Relaxed structures: Fm-3m Co(111) on Fddd TiSi2(010)

4 cells of Co(111) on 1 of TiSi2(010), with [1-10] along [100]; the film is strained by −0.8% and −3.5% in the plane and +2.4% along its normal. The learned potential PET-MAD placed the film on the substrate, for up to three pairs of terminations. DFT then relaxed up to 6 Å on each side of the interface, with the rest of the substrate held and the rest of the film rigid, and the same atoms of each slab alone.

The interface (Co24Si12Ti6), relaxed in r2SCAN+rVV10:
42
Lattice="4.7772 0 0 2.3886 4.2541 0 0 0 38.4" pbc="T T F"
Si 3.573 2.115 7.576
Ti 2.394 4.252 8.109
Si 5.971 2.13 8.851
Si 2.391 0 9.255
Ti 3.581 2.128 10.183
Si 4.777 0.001 10.866
Si 5.968 2.126 11.423
Ti 2.389 0.001 12.156
Si 3.583 2.127 12.881
Si 0 0 13.502
Ti 1.197 2.129 14.261
Si 2.397 0.007 14.942
Si 3.587 2.141 15.537
Ti 0.01 0.016 16.273
Si 5.97 2.141 17.008
Si 2.464 0.016 17.674
Ti 3.553 2.205 18.292
Si 0.121 0.181 18.794
Co 5.47 3.465 20.287
Co 1.878 1.281 20.433
Co 4.31 1.342 20.632
Co 3.086 3.367 20.651
Co 3.048 0.513 22.506
Co 1.844 2.636 22.534
Co 0.68 0.521 22.588
Co 4.263 2.663 22.591
Co 3.063 1.91 24.575
Co 5.455 1.916 24.609
Co 4.263 4.046 24.604
Co 6.647 4.039 24.578
Co 1.873 1.171 26.628
Co 4.262 1.171 26.628
Co 3.068 3.298 26.628
Co 5.456 3.298 26.628
Co 0.679 0.462 28.698
Co 3.068 0.462 28.698
Co 1.873 2.589 28.698
Co 4.262 2.589 28.698
Co 3.068 1.88 30.769
Co 5.456 1.88 30.769
Co 4.262 4.007 30.769
Co 6.651 4.007 30.769

The strained slab of Fm-3m Co(111) alone (Co24), relaxed in r2SCAN+rVV10:
24
Lattice="4.7772 0 0 2.3886 4.2541 0 0 0 24" pbc="T T F"
Co 1.859 1.271 6.968
Co 4.247 1.271 6.968
Co 3.053 3.398 6.968
Co 5.442 3.398 6.968
Co 0.664 0.543 8.945
Co 3.053 0.543 8.945
Co 1.859 2.67 8.945
Co 4.247 2.67 8.945
Co 3.05 1.952 11.003
Co 5.439 1.952 11.003
Co 4.245 4.079 11.003
Co 6.633 4.079 11.003
Co 1.855 1.23 13.035
Co 4.243 1.23 13.035
Co 3.049 3.357 13.035
Co 5.438 3.357 13.035
Co 0.661 0.521 15.106
Co 3.049 0.521 15.106
Co 1.855 2.648 15.106
Co 4.243 2.648 15.106
Co 3.049 1.94 17.177
Co 5.438 1.94 17.177
Co 4.243 4.067 17.177
Co 6.632 4.067 17.177
